Relaxed structures: F-43m ZnSe(111)A on R3m Sb2TeSe2(0001)

4 cells of ZnSe(111)A on 4 of Sb2TeSe2(0001), with [01-1] along [1-210]; the film is strained by +3.1% and +3.1% in the plane and −1.7% along its normal. The learned potential PET-MAD placed the film on the substrate, for up to three pairs of terminations. DFT then relaxed up to 6 Å on each side of the interface, with the rest of the substrate held and the rest of the film rigid, and the same atoms of each slab alone.

The interface (24 Sb, 52 Se, 12 Te and 28 Zn atoms), relaxed in r2SCAN+rVV10:
116
Lattice="8.227 0 0 -4.1135 7.1247 0 0 0 64" pbc="T T F"
Se 0.005 2.375 7.003
Se 4.119 2.375 7.003
Se -2.052 5.937 7.003
Se 2.062 5.937 7.003
Sb 0.002 -0.001 8.498
Sb 4.116 -0.001 8.498
Sb -2.054 3.562 8.498
Sb 2.059 3.562 8.498
Se 2.062 1.19 10.329
Se 6.176 1.19 10.329
Se 0.006 4.752 10.329
Se 4.119 4.752 10.329
Sb 0 2.375 12.178
Sb 4.113 2.375 12.178
Sb -2.057 5.937 12.178
Sb 2.057 5.937 12.178
Te 0 0 13.947
Te 4.114 0 13.947
Te -2.057 3.562 13.947
Te 2.057 3.562 13.947
Se 2.057 1.188 16.935
Se 6.17 1.188 16.935
Se 0 4.75 16.935
Se 4.114 4.75 16.935
Sb 0 2.375 18.442
Sb 4.113 2.375 18.442
Sb -2.057 5.937 18.442
Sb 2.057 5.937 18.442
Se 0 0 20.249
Se 4.114 0 20.249
Se -2.057 3.562 20.249
Se 2.057 3.562 20.249
Sb 2.057 1.188 22.096
Sb 6.17 1.188 22.096
Sb 0 4.75 22.096
Sb 4.114 4.75 22.096
Te 0 2.375 23.866
Te 4.113 2.375 23.866
Te -2.057 5.937 23.866
Te 2.057 5.937 23.866
Se 0 0 26.854
Se 4.114 0 26.854
Se -2.057 3.562 26.854
Se 2.057 3.562 26.854
Sb 2.057 1.188 28.361
Sb 6.17 1.188 28.361
Sb 0 4.75 28.361
Sb 4.114 4.75 28.361
Se -0.002 2.376 30.165
Se 4.109 2.378 30.196
Se -2.061 5.94 30.197
Se 2.054 5.939 30.2
Sb 4.109 0.001 32.012
Sb 2.082 3.579 32.027
Sb 6.14 3.578 32.028
Sb 4.109 7.092 32.026
Te 2.042 1.194 33.78
Te 6.158 1.193 33.78
Te -0.013 4.755 33.78
Te 4.102 4.755 33.841
Zn 2.184 1.117 36.802
Zn 6.035 1.113 36.803
Zn 0 4.909 36.803
Se -0.002 2.38 37.034
Se 4.109 2.511 36.999
Se -2.174 5.878 36.999
Se 2.178 5.871 36.998
Zn 2.061 5.939 39.449
Zn -0.002 2.38 39.519
Zn 4.111 2.387 39.45
Zn -2.065 5.94 39.45
Se -0.001 0.002 40.231
Se 4.113 0.004 40.223
Se -2.06 3.568 40.231
Se 2.058 3.568 40.231
Zn 4.107 0.007 42.677
Zn 8.221 0.007 42.677
Zn 2.05 3.57 42.677
Zn 6.164 3.57 42.677
Se 2.051 1.195 43.432
Se 6.164 1.195 43.432
Se -0.006 4.757 43.432
Se 4.107 4.757 43.432
Zn 2.05 1.195 45.882
Zn 6.164 1.195 45.882
Zn -0.006 4.757 45.882
Zn 4.107 4.757 45.882
Se -0.006 2.382 46.637
Se 4.107 2.382 46.637
Se -2.063 5.945 46.637
Se 2.051 5.945 46.637
Zn -0.006 2.382 49.087
Zn 4.107 2.382 49.087
Zn -2.063 5.945 49.087
Zn 2.05 5.945 49.087
Se 4.107 0.007 49.842
Se 8.221 0.007 49.842
Se 2.051 3.57 49.842
Se 6.164 3.57 49.842
Zn 4.107 0.007 52.291
Zn 8.221 0.007 52.291
Zn 2.05 3.57 52.291
Zn 6.164 3.57 52.291
Se 2.046 1.198 52.994
Se 6.168 1.197 52.997
Se -0.005 4.753 52.993
Se 4.107 4.757 53.149
Zn 1.896 1.286 55.424
Zn 6.318 1.29 55.427
Zn 0 4.581 55.424
Zn 4.109 4.758 55.634
Se 4.104 2.299 56.302
Se -1.989 5.989 56.288
Se 1.975 5.995 56.3
Se -0.005 2.384 56.418
Zn 4.104 0.009 57

The strained slab of F-43m ZnSe(111)A alone (28 Se and 28 Zn atoms), relaxed in r2SCAN+rVV10:
56
Lattice="8.227 0 0 -4.1135 7.1247 0 0 0 33.6" pbc="T T F"
Zn 2.203 1.107 6.763
Zn 6.031 1.114 6.765
Se 4.114 2.517 6.823
Zn -0.003 4.92 6.769
Se -2.18 5.872 6.821
Se 2.173 5.875 6.823
Se 0.002 2.38 6.862
Zn 4.116 2.387 9.274
Zn -2.063 5.936 9.272
Zn 2.068 5.936 9.275
Zn 0.003 2.379 9.351
Se 0.001 0.001 10.069
Se 4.114 0.002 10.065
Se -2.057 3.566 10.069
Se 2.06 3.566 10.069
Zn 0.003 0.003 12.513
Zn 4.116 0.003 12.513
Zn -2.054 3.565 12.513
Zn 2.059 3.565 12.513
Se 2.06 1.19 13.268
Se 6.173 1.19 13.268
Se 0.003 4.753 13.268
Se 4.116 4.753 13.268
Zn 2.059 1.19 15.718
Zn 6.173 1.19 15.718
Zn 0.003 4.753 15.718
Zn 4.116 4.753 15.718
Se 0.003 2.378 16.473
Se 4.117 2.378 16.473
Se -2.054 5.94 16.473
Se 2.06 5.94 16.473
Zn 0.003 2.378 18.923
Zn 4.116 2.378 18.923
Zn -2.054 5.94 18.923
Zn 2.059 5.94 18.923
Se 0.003 0.003 19.678
Se 4.117 0.003 19.678
Se -2.054 3.565 19.678
Se 2.06 3.565 19.678
Zn 0.003 0.003 22.128
Zn 4.116 0.003 22.128
Zn -2.054 3.565 22.128
Zn 2.059 3.565 22.128
Se 2.055 1.193 22.83
Se 6.177 1.193 22.833
Se 0.004 4.748 22.83
Se 4.116 4.753 22.985
Zn 1.905 1.282 25.26
Zn 6.327 1.286 25.263
Zn 0.009 4.577 25.26
Zn 4.118 4.754 25.47
Se 4.113 2.294 26.139
Se -1.979 5.984 26.124
Se 1.985 5.991 26.137
Se 0.004 2.38 26.255
Zn 4.113 0.004 26.837

The interface (24 Sb, 52 Se, 12 Te and 28 Zn atoms), relaxed in r2SCAN+rVV10:
116
Lattice="8.227 0 0 -4.1135 7.1247 0 0 0 64" pbc="T T F"
Se 0.005 2.375 6.621
Se 4.119 2.375 6.621
Se -2.052 5.937 6.621
Se 2.062 5.937 6.621
Sb 0.002 -0.001 8.117
Sb 4.116 -0.001 8.117
Sb -2.054 3.562 8.117
Sb 2.059 3.562 8.117
Se 2.062 1.19 9.947
Se 6.176 1.19 9.947
Se 0.006 4.752 9.947
Se 4.119 4.752 9.947
Sb 0 2.375 11.796
Sb 4.113 2.375 11.796
Sb -2.057 5.937 11.796
Sb 2.057 5.937 11.796
Te 0 0 13.566
Te 4.114 0 13.566
Te -2.057 3.562 13.566
Te 2.057 3.562 13.566
Se 2.057 1.188 16.554
Se 6.17 1.188 16.554
Se 0 4.75 16.554
Se 4.114 4.75 16.554
Sb 0 2.375 18.061
Sb 4.113 2.375 18.061
Sb -2.057 5.937 18.061
Sb 2.057 5.937 18.061
Se 0 0 19.867
Se 4.114 0 19.867
Se -2.057 3.562 19.867
Se 2.057 3.562 19.867
Sb 2.057 1.188 21.715
Sb 6.17 1.188 21.715
Sb 0 4.75 21.715
Sb 4.114 4.75 21.715
Te 0 2.375 23.485
Te 4.113 2.375 23.485
Te -2.057 5.937 23.485
Te 2.057 5.937 23.485
Se 0 0 26.473
Se 4.114 0 26.473
Se -2.057 3.562 26.473
Se 2.057 3.562 26.473
Sb 2.057 1.188 27.98
Sb 6.17 1.188 27.98
Sb 0 4.75 27.98
Sb 4.114 4.75 27.98
Se 4.11 2.413 29.794
Se -2.093 5.919 29.792
Se 2.08 5.923 29.787
Se -0.006 2.378 29.858
Sb 4.106 0.001 31.601
Sb 2.064 3.568 31.659
Sb 6.164 3.564 31.664
Sb 4.111 7.113 31.657
Te 2.095 1.163 33.398
Te 6.099 1.153 33.399
Te -0.008 4.824 33.402
Te 4.103 4.755 33.476
Se -0.011 2.369 35.716
Zn -0.008 0.249 37.144
Zn -1.843 3.424 37.147
Zn 1.826 3.424 37.146
Se 4.11 4.736 37.651
Zn -0.011 7.115 37.99
Se 2.081 1.157 38.179
Se 6.128 1.153 38.171
Se -0.005 4.78 38.173
Zn 4.103 4.739 40.241
Zn 2.058 1.169 40.609
Zn 6.151 1.169 40.603
Zn -0.009 4.75 40.605
Se -0.008 2.362 41.267
Se 4.106 2.362 41.267
Se -2.064 5.925 41.267
Se 2.049 5.925 41.267
Zn -0.008 2.362 43.717
Zn 4.106 2.362 43.717
Zn -2.065 5.925 43.717
Zn 2.049 5.925 43.717
Se 2.049 3.55 44.472
Se 6.162 3.55 44.472
Se -0.008 7.112 44.472
Se 4.106 7.112 44.472
Zn 2.049 3.55 46.922
Zn 6.162 3.55 46.922
Zn -0.008 7.112 46.922
Zn 4.106 7.112 46.922
Se 2.049 1.175 47.677
Se 6.162 1.175 47.677
Se -0.008 4.737 47.677
Se 4.106 4.737 47.677
Zn 2.049 1.175 50.127
Zn 6.162 1.175 50.127
Zn -0.008 4.737 50.127
Zn 4.105 4.737 50.127
Se -0.008 2.362 50.882
Se 4.106 2.362 50.882
Se -2.064 5.925 50.882
Se 2.049 5.925 50.882
Zn -0.013 2.348 53.339
Zn 4.102 2.365 53.32
Zn -2.085 5.937 53.339
Zn 2.065 5.94 53.338
Se -2.055 3.561 54.096
Se 2.032 3.561 54.093
Se -0.01 7.098 54.094
Se 4.105 7.118 54.061
Zn 4.105 0.531 56.469
Zn 2.514 3.29 56.469
Zn 5.701 3.292 56.473
Zn 4.1 7.123 56.522
Se 2.019 1.166 57.434
Se 6.186 1.171 57.442
Se 4.108 4.78 57.435

The strained slab of F-43m ZnSe(111)A alone (28 Se and 28 Zn atoms), relaxed in r2SCAN+rVV10:
56
Lattice="8.227 0 0 -4.1135 7.1247 0 0 0 35.84" pbc="T T F"
Se -0.002 2.356 7.021
Zn -0.003 0.286 8.508
Zn -1.795 3.388 8.514
Zn 1.79 3.39 8.519
Se 4.107 4.728 9.024
Zn -0.004 7.106 9.385
Se 2.087 1.144 9.563
Se 6.132 1.145 9.561
Se -0.006 4.773 9.563
Zn 4.109 4.728 11.602
Zn 2.062 1.162 11.991
Zn 6.159 1.162 11.99
Zn -0.003 4.739 11.991
Se -0.005 2.354 12.644
Se 4.109 2.354 12.644
Se -2.062 5.916 12.644
Se 2.052 5.916 12.644
Zn -0.005 2.354 15.094
Zn 4.109 2.354 15.094
Zn -2.062 5.917 15.094
Zn 2.052 5.917 15.094
Se 2.052 3.541 15.849
Se 6.165 3.541 15.849
Se -0.005 7.104 15.849
Se 4.109 7.104 15.849
Zn 2.052 3.542 18.299
Zn 6.165 3.542 18.299
Zn -0.005 7.104 18.299
Zn 4.108 7.104 18.299
Se 2.052 1.167 19.054
Se 6.165 1.167 19.054
Se -0.005 4.729 19.054
Se 4.109 4.729 19.054
Zn 2.052 1.167 21.504
Zn 6.165 1.167 21.504
Zn -0.005 4.729 21.504
Zn 4.108 4.729 21.504
Se -0.005 2.354 22.259
Se 4.109 2.354 22.259
Se -2.062 5.916 22.259
Se 2.052 5.916 22.259
Zn -0.009 2.34 24.715
Zn 4.105 2.357 24.697
Zn -2.082 5.929 24.716
Zn 2.068 5.931 24.715
Se 4.108 7.11 25.438
Se -2.052 3.553 25.473
Se 2.035 3.553 25.47
Se -0.007 7.09 25.471
Zn 4.108 0.523 27.846
Zn 2.517 3.282 27.846
Zn 5.704 3.284 27.849
Zn 4.103 7.115 27.899
Se 2.022 1.157 28.811
Se 6.189 1.163 28.819
Se 4.111 4.772 28.812
